Relaxed point defects in ZnTiO3 (R3c)

Each is one defect in a periodic cell, named by the atoms that it adds and removes. Nearby atoms may have rearranged, and its site needn't be the most stable one. Unless it was free, the lattice is the bulk crystal's, which may come from another functional.

Zn in place of one Ti atom (O114Ti37Zn39, charge -2), relaxed in r2SCAN:
190
Lattice="7.6246 10.2714 4.5835 12.7076 -1.4673 -4.5835 -5.083 11.7388 -4.5835" pbc="T T T"
Zn 7.625 10.272 -9.102
Ti 5.142 8.798 -6.886
Ti 10.143 8.859 -6.886
Ti 7.589 13.16 -6.886
O 11.066 4.225 -5.992
O 8.271 5.922 -5.989
O 11.184 7.482 -5.991
O 3.429 8.585 -5.991
O 8.522 8.609 -5.974
O 0.667 10.316 -5.992
O 5.737 10.327 -5.974
O 3.535 11.888 -5.989
O 8.617 11.88 -5.974
O 11.069 13.006 -5.989
O 8.262 14.749 -5.992
O 11.142 16.275 -5.992
O 6.055 7.47 -5.934
O 10.837 10.313 -5.934
O 5.983 13.032 -5.934
Zn 5.074 5.863 -5.29
Zn 10.167 5.897 -5.328
Zn 2.565 10.258 -5.328
Zn 7.626 10.272 -5.317
Zn 12.719 10.267 -5.29
Zn 5.083 14.686 -5.29
Zn 10.143 14.661 -5.328
Ti 10.178 2.952 -4.574
Ti 7.618 7.342 -4.579
Ti 12.691 7.338 -4.583
Ti 2.551 7.351 -4.584
Ti 0.008 11.72 -4.574
Ti 5.091 11.742 -4.579
Ti 10.165 11.731 -4.579
Ti 7.632 16.126 -4.584
Ti 12.687 16.144 -4.574
O 12.033 0.197 -3.657
O 9.178 1.625 -3.699
O 14.292 1.631 -3.667
O 6.722 2.752 -3.699
O 11.79 2.803 -3.678
O 4.433 4.453 -3.696
O 9.506 4.469 -3.704
O 14.61 4.459 -3.697
O 1.558 6.012 -3.693
O 6.643 6.015 -3.682
O 11.728 6.016 -3.684
O -0.901 7.129 -3.697
O 4.178 7.144 -3.684
O 14.348 7.147 -3.693
O 9.265 7.151 -3.699
O -3.192 8.819 -3.668
O 1.888 8.846 -3.684
O 6.973 8.855 -3.685
O 12.058 8.851 -3.684
O -0.926 10.399 -3.678
O 4.103 10.413 -3.699
O 9.179 10.416 -3.685
O 14.26 10.417 -3.696
O -3.304 11.492 -3.658
O 1.659 11.544 -3.704
O 6.724 11.546 -3.685
O 11.802 11.55 -3.682
O -0.639 13.25 -3.699
O 4.429 13.251 -3.682
O 9.508 13.252 -3.699
O 14.589 13.25 -3.699
O 1.564 14.814 -3.699
O 6.639 14.821 -3.684
O 11.71 14.802 -3.704
O 4.182 15.946 -3.696
O 14.336 15.94 -3.699
O 9.259 15.953 -3.684
O 12.011 17.614 -3.678
O 6.97 17.656 -3.693
O 14.146 19.127 -3.658
O 9.166 19.227 -3.697
O 11.775 20.366 -3.667
Zn -2.546 13.197 -3.051
Zn 10.178 0.001 -3.049
Zn 2.543 4.406 -3.007
Zn 7.627 4.406 -3.016
Zn 12.73 4.413 -2.989
Zn -0.001 8.781 -2.989
Zn 5.083 8.804 -3.012
Zn 10.168 8.805 -3.011
Zn 15.246 8.804 -3.007
Zn 2.544 13.203 -3.016
Zn 7.625 13.208 -3.011
Zn 12.704 13.207 -3.016
Zn 5.086 17.606 -3.007
Zn 10.147 17.622 -2.989
Zn 15.244 17.618 -3.05
Ti 7.634 1.465 -2.289
Ti 0.009 5.853 -2.275
Ti 5.085 5.872 -2.278
Ti 10.165 5.875 -2.288
Ti 15.259 5.886 -2.275
Ti 2.546 10.271 -2.288
Ti 7.624 10.272 -2.279
Ti 12.705 10.273 -2.278
Ti -0.007 14.668 -2.289
Ti 5.084 14.671 -2.278
Ti 10.162 14.671 -2.288
Ti 15.247 14.684 -2.289
Ti 7.605 19.076 -2.275
O 3.556 0.148 -1.409
O 6.003 1.28 -1.405
O 3.209 2.999 -1.406
O 8.283 2.986 -1.409
O 0.971 4.526 -1.386
O 6.068 4.542 -1.405
O 11.139 4.566 -1.388
O 3.446 5.686 -1.405
O 8.526 5.679 -1.408
O 13.618 5.695 -1.398
O 0.665 7.37 -1.398
O 5.741 7.385 -1.399
O 10.816 7.393 -1.409
O 15.928 7.382 -1.386
O 3.536 8.948 -1.409
O 8.608 8.948 -1.402
O 13.686 8.946 -1.405
O 0.926 10.082 -1.388
O 5.987 10.083 -1.402
O 11.067 10.084 -1.398
O 16.131 10.084 -1.406
O 3.196 11.788 -1.408
O 8.28 11.785 -1.402
O 13.366 11.788 -1.405
O 18.427 11.81 -1.409
O 0.986 13.346 -1.409
O 6.067 13.347 -1.399
O 11.153 13.349 -1.408
O 16.223 13.363 -1.406
O 3.441 14.485 -1.405
O 8.522 14.475 -1.409
O 13.606 14.485 -1.409
O 0.649 16.172 -1.406
O 5.743 16.184 -1.405
O 10.81 16.168 -1.388
O 3.535 17.733 -1.406
O 8.592 17.751 -1.398
O 0.891 18.858 -1.409
O 5.976 18.907 -1.386
Zn -0.03 2.885 -0.678
Zn 5.089 2.927 -0.723
Zn 2.549 7.347 -0.705
Zn 7.627 7.335 -0.711
Zn 12.696 7.338 -0.705
Zn 17.849 7.338 -0.678
Zn 5.08 11.739 -0.711
Zn 10.168 11.743 -0.711
Zn 15.254 11.749 -0.723
Zn 2.532 16.14 -0.723
Zn 7.631 16.131 -0.705
Zn 5.054 20.594 -0.678
Ti 2.54 4.401 0.014
Ti 7.625 4.4 0.005
Ti 5.095 8.814 0.018
Ti 10.152 8.81 0.019
Ti 15.251 8.805 0.015
Ti 2.539 13.208 0.005
Ti 7.627 13.192 0.019
Ti 12.71 13.208 0.005
Ti 5.082 17.61 0.015
O 4.19 4.214 0.889
O 6.969 5.908 0.874
O 4.105 7.488 0.892
O 9.18 7.464 0.872
O 6.722 8.619 0.894
O 11.795 8.616 0.893
O 4.416 10.329 0.872
O 9.508 10.316 0.895
O 14.589 10.326 0.889
O 6.645 11.88 0.894
O 11.732 11.886 0.873
O 4.173 13.022 0.874
O 9.279 13.023 0.872
O 6.974 14.712 0.893
O 4.096 16.275 0.889
Zn 5.092 5.874 1.578
Zn 12.699 10.277 1.578
Zn 5.083 14.664 1.578
Zn 7.624 10.271 1.702
Ti 7.632 7.337 2.311
Ti 5.079 11.733 2.311
Ti 10.161 11.746 2.311
O 8.301 8.805 3.145
O 6.016 10.419 3.145
O 8.557 11.592 3.146

One Zn vacancy (O114Ti38Zn37, charge -2), relaxed in r2SCAN:
189
Lattice="7.6246 10.2714 4.5835 12.7076 -1.4673 -4.5835 -5.083 11.7388 -4.5835" pbc="T T T"
Ti 7.624 10.271 -9.117
Ti 10.11 8.8 -6.828
Ti 5.107 8.854 -6.828
Ti 7.655 13.161 -6.828
O 11.064 4.216 -5.98
O 8.266 5.865 -5.971
O 6.068 7.497 -5.958
O 11.166 7.47 -5.984
O 8.559 8.487 -5.973
O 3.427 8.605 -5.984
O 0.66 10.32 -5.98
O 10.805 10.311 -5.958
O 5.613 10.353 -5.973
O 3.489 11.919 -5.971
O 8.702 11.973 -5.973
O 6 13.007 -5.957
O 11.119 13.029 -5.971
O 8.28 14.739 -5.984
O 11.149 16.278 -5.98
Zn 5.104 5.874 -5.29
Zn 10.143 5.882 -5.294
Zn 2.564 10.285 -5.295
Zn 12.692 10.287 -5.29
Zn 10.167 14.647 -5.294
Zn 5.077 14.653 -5.29
Ti 10.173 2.932 -4.563
Ti 2.54 7.347 -4.572
Ti 12.698 7.33 -4.572
Ti 7.614 7.46 -4.568
Ti -0.006 11.734 -4.563
Ti 5.194 11.685 -4.567
Ti 10.063 11.669 -4.567
Ti 7.634 16.136 -4.572
Ti 12.706 16.148 -4.563
O 12.056 0.051 -3.671
O 9.182 1.609 -3.687
O 14.273 1.616 -3.7
O 11.803 2.744 -3.694
O 6.716 2.757 -3.704
O 4.422 4.446 -3.692
O 9.513 4.445 -3.686
O 14.6 4.448 -3.689
O 1.55 6.017 -3.695
O 6.62 6.032 -3.702
O 11.729 6.004 -3.679
O -0.906 7.143 -3.689
O 9.261 7.137 -3.683
O 14.346 7.138 -3.694
O 4.164 7.156 -3.676
O -3.195 8.841 -3.701
O 12.053 8.833 -3.677
O 1.877 8.851 -3.679
O -0.984 10.416 -3.694
O 4.092 10.421 -3.684
O 14.271 10.41 -3.692
O -3.442 11.544 -3.671
O 1.635 11.549 -3.686
O 11.798 11.521 -3.701
O 14.587 13.242 -3.704
O -0.655 13.253 -3.687
O 4.456 13.261 -3.701
O 9.521 13.256 -3.683
O 1.571 14.816 -3.704
O 6.656 14.825 -3.677
O 11.726 14.819 -3.687
O 4.181 15.958 -3.692
O 9.268 15.96 -3.679
O 14.347 15.951 -3.686
O 6.977 17.659 -3.694
O 12.054 17.654 -3.694
O 9.18 19.223 -3.689
O 14.26 19.219 -3.671
O 11.796 20.357 -3.7
O 6.952 8.817 -3.565
O 9.22 10.416 -3.565
O 6.701 11.581 -3.565
Zn 10.159 0.005 -2.971
Zn 2.539 4.416 -3.002
Zn 7.614 4.431 -3.045
Zn 12.71 4.384 -2.993
Zn -0.017 8.811 -2.994
Zn 5.057 8.814 -2.981
Zn 10.171 8.776 -2.981
Zn 15.238 8.795 -3.002
Zn -2.534 13.21 -2.971
Zn 2.572 13.201 -3.045
Zn 7.646 13.224 -2.981
Zn 12.688 13.182 -3.045
Zn 5.096 17.603 -3.002
Zn 10.18 17.619 -2.994
Zn 15.248 17.6 -2.971
Ti 7.621 1.476 -2.271
Ti -0.005 5.868 -2.277
Ti 5.103 5.878 -2.291
Ti 10.161 5.864 -2.279
Ti 15.252 5.866 -2.277
Ti 2.539 10.278 -2.279
Ti 7.624 10.272 -2.323
Ti 12.69 10.285 -2.291
Ti 0.008 14.672 -2.271
Ti 5.079 14.652 -2.291
Ti 10.172 14.672 -2.278
Ti 15.243 14.667 -2.271
Ti 7.625 19.08 -2.277
O 3.521 0.141 -1.394
O 5.97 1.281 -1.405
O 3.201 2.982 -1.395
O 8.277 3.003 -1.411
O 0.985 4.549 -1.397
O 11.14 4.541 -1.389
O 6.069 4.55 -1.403
O 3.445 5.678 -1.407
O 8.523 5.688 -1.399
O 13.613 5.685 -1.397
O 0.658 7.379 -1.397
O 5.726 7.374 -1.368
O 10.817 7.377 -1.388
O 15.9 7.382 -1.397
O 13.692 8.949 -1.407
O 3.522 8.954 -1.388
O 8.618 8.955 -1.36
O 0.903 10.092 -1.389
O 5.988 10.069 -1.36
O 11.083 10.075 -1.368
O 16.149 10.085 -1.395
O 3.206 11.784 -1.399
O 8.268 11.789 -1.36
O 13.357 11.785 -1.403
O 18.45 11.783 -1.394
O 1.004 13.341 -1.411
O 11.145 13.342 -1.399
O 16.238 13.334 -1.405
O 6.065 13.365 -1.368
O 3.447 14.479 -1.403
O 8.535 14.483 -1.388
O 13.593 14.47 -1.411
O 0.666 16.199 -1.405
O 5.736 16.187 -1.407
O 10.83 16.181 -1.389
O 3.524 17.747 -1.395
O 8.603 17.751 -1.397
O 0.903 18.89 -1.394
O 5.989 18.883 -1.397
Zn 0.004 2.94 -0.691
Zn 5.092 2.937 -0.712
Zn 2.547 7.338 -0.712
Zn 7.624 7.349 -0.723
Zn 12.704 7.341 -0.712
Zn 17.784 7.338 -0.691
Zn 5.093 11.733 -0.723
Zn 10.156 11.733 -0.723
Zn 15.243 11.745 -0.711
Zn 2.539 16.132 -0.712
Zn 7.623 16.135 -0.712
Zn 5.085 20.537 -0.691
Ti 2.552 4.406 0.012
Ti 7.63 4.406 0.005
Ti 5.095 8.815 0.022
Ti 10.15 8.809 0.022
Ti 15.24 8.812 0.012
Ti 2.541 13.198 0.006
Ti 7.628 13.19 0.022
Ti 12.7 13.21 0.006
Ti 5.08 17.596 0.012
O 4.193 4.216 0.886
O 6.978 5.922 0.892
O 4.099 7.481 0.899
O 9.186 7.478 0.914
O 6.724 8.614 0.915
O 11.803 8.614 0.9
O 4.425 10.315 0.914
O 9.51 10.32 0.915
O 14.585 10.327 0.887
O 6.639 11.88 0.915
O 11.714 11.885 0.892
O 4.182 13.006 0.892
O 9.262 13.021 0.914
O 6.971 14.719 0.9
O 4.096 16.271 0.886
Zn 5.093 5.874 1.577
Zn 7.624 10.271 1.6
Zn 12.698 10.278 1.577
Zn 5.082 14.662 1.577
Ti 7.628 7.337 2.315
Ti 5.081 11.735 2.315
Ti 10.163 11.742 2.316
O 8.278 8.85 3.205
O 6.067 10.417 3.205
O 8.528 11.547 3.205
